Relaxed structures: P63/mmc MoS2(0001) on Cmcm InVO4(010)

4 cells of MoS2(0001) on 1 of InVO4(010), with [1-100] along [100]; the film is strained by +4.6% and +4.3% in the plane and −1.8% along its normal. The learned potential PET-MAD placed the film on the substrate, for up to three pairs of terminations. DFT then relaxed up to 6 Å on each side of the interface, with the rest of the substrate held and the rest of the film rigid, and the same atoms of each slab alone.

The interface (10 In, 16 Mo, 40 O, 32 S and 10 V atoms), relaxed in r2SCAN+rVV10:
108
Lattice="5.7511 0 0 0 6.6208 0 0 0 60.48" pbc="T T F"
O 2.884 6.29 7.847
O 2.882 3.614 7.872
V 2.873 4.961 8.755
O 1.307 4.968 9.773
O 4.421 4.967 9.796
O 1.34 1.654 10.137
O 4.396 1.655 10.134
In 5.743 3.351 10.086
In 5.741 6.582 10.084
V 2.869 1.656 11.093
O 2.873 0.321 12.075
O 2.871 2.993 12.074
O 0.002 3.579 12.191
O 0.001 6.355 12.19
V 0.001 4.967 13.096
O 1.476 4.966 14.048
O 4.275 4.966 14.048
In 2.876 0 14.231
In 2.876 3.31 14.231
O 1.476 1.655 14.414
O 4.275 1.655 14.414
V 0 1.655 15.393
O 0 0.284 16.34
O 0 3.027 16.34
O 2.876 3.594 16.345
O 2.876 6.337 16.345
V 2.876 4.966 17.292
O 1.4 4.966 18.271
O 4.351 4.966 18.271
In 0 0 18.454
In 0 3.31 18.454
O 1.4 1.655 18.637
O 4.351 1.655 18.637
V 2.876 1.655 19.617
O 2.876 0.284 20.564
O 2.876 3.027 20.564
O 0 3.594 20.568
O 0 6.337 20.568
V 0 4.966 21.515
O 1.476 4.966 22.494
O 4.275 4.966 22.494
In 2.876 0 22.677
In 2.876 3.31 22.677
O 1.476 1.655 22.861
O 4.275 1.655 22.861
V 0.002 1.655 23.809
O 0.011 0.258 24.704
O 0.012 3.051 24.704
O 2.859 3.629 24.833
O 2.86 6.301 24.834
V 2.849 4.965 25.816
In 5.711 0.028 26.803
In 5.713 3.278 26.803
O 1.327 4.964 26.776
O 4.372 4.963 26.774
O 4.371 1.655 26.931
O 1.259 1.652 27.141
V 2.889 1.646 28.025
O 2.976 0.285 28.893
O 2.972 2.991 28.918
S 2.043 1.612 31.394
S 4.957 3.266 31.356
S 2.053 4.923 31.363
S 4.956 6.579 31.355
Mo 3.98 1.612 32.865
Mo 1.107 3.271 32.893
Mo 3.979 4.923 32.859
Mo 1.106 6.575 32.893
S 2.072 1.612 34.4
S 4.93 3.269 34.381
S 2.076 4.923 34.395
S 4.93 6.576 34.381
S 3.978 1.61 37.464
S 1.103 3.265 37.464
S 3.978 4.92 37.464
S 1.103 6.575 37.464
Mo 2.061 1.61 38.981
Mo 4.936 3.265 38.981
Mo 2.061 4.921 38.981
Mo 4.936 6.576 38.981
S 3.977 1.609 40.499
S 1.101 3.264 40.499
S 3.977 4.919 40.499
S 1.101 6.575 40.499
S 2.058 1.611 43.554
S 4.934 3.266 43.554
S 2.058 4.921 43.554
S 4.934 6.576 43.554
Mo 3.976 1.61 45.071
Mo 1.1 3.265 45.071
Mo 3.976 4.92 45.071
Mo 1.1 6.575 45.071
S 2.059 1.608 46.59
S 4.934 3.264 46.59
S 2.059 4.919 46.59
S 4.934 6.574 46.59
S 3.978 1.614 49.631
S 1.102 3.27 49.631
S 3.978 4.925 49.631
S 1.102 6.58 49.631
Mo 2.06 1.613 51.149
Mo 4.936 3.268 51.149
Mo 2.06 4.924 51.149
Mo 4.936 6.579 51.149
S 3.977 1.613 52.666
S 1.101 3.268 52.666
S 3.977 4.923 52.666
S 1.101 6.578 52.666

The strained slab of P63/mmc MoS2(0001) alone (16 Mo and 32 S atoms), relaxed in r2SCAN+rVV10:
48
Lattice="5.7511 0 0 0 6.6208 0 0 0 34.56" pbc="T T F"
S 2.058 1.593 6.631
S 4.934 3.248 6.631
S 2.058 4.903 6.631
S 4.934 6.558 6.631
Mo 3.975 1.592 8.143
Mo 1.099 3.248 8.143
Mo 3.975 4.903 8.143
Mo 1.099 6.558 8.143
S 2.058 1.592 9.656
S 4.934 3.247 9.656
S 2.058 4.902 9.656
S 4.934 6.558 9.656
S 3.972 1.585 12.716
S 1.096 3.24 12.716
S 3.972 4.895 12.716
S 1.096 6.55 12.716
Mo 2.054 1.585 14.233
Mo 4.929 3.24 14.233
Mo 2.054 4.896 14.233
Mo 4.929 6.551 14.233
S 3.97 1.584 15.751
S 1.095 3.239 15.751
S 3.97 4.894 15.751
S 1.095 6.549 15.751
S 2.052 1.585 18.806
S 4.927 3.241 18.806
S 2.052 4.896 18.806
S 4.927 6.551 18.806
Mo 3.969 1.585 20.324
Mo 1.094 3.24 20.324
Mo 3.969 4.895 20.324
Mo 1.094 6.55 20.324
S 2.052 1.583 21.842
S 4.928 3.238 21.842
S 2.052 4.894 21.842
S 4.928 6.549 21.842
S 3.971 1.589 24.883
S 1.095 3.244 24.883
S 3.971 4.9 24.883
S 1.095 6.555 24.883
Mo 2.054 1.588 26.402
Mo 4.929 3.243 26.402
Mo 2.054 4.899 26.402
Mo 4.929 6.554 26.402
S 3.97 1.588 27.918
S 1.095 3.243 27.918
S 3.97 4.898 27.918
S 1.095 6.553 27.918
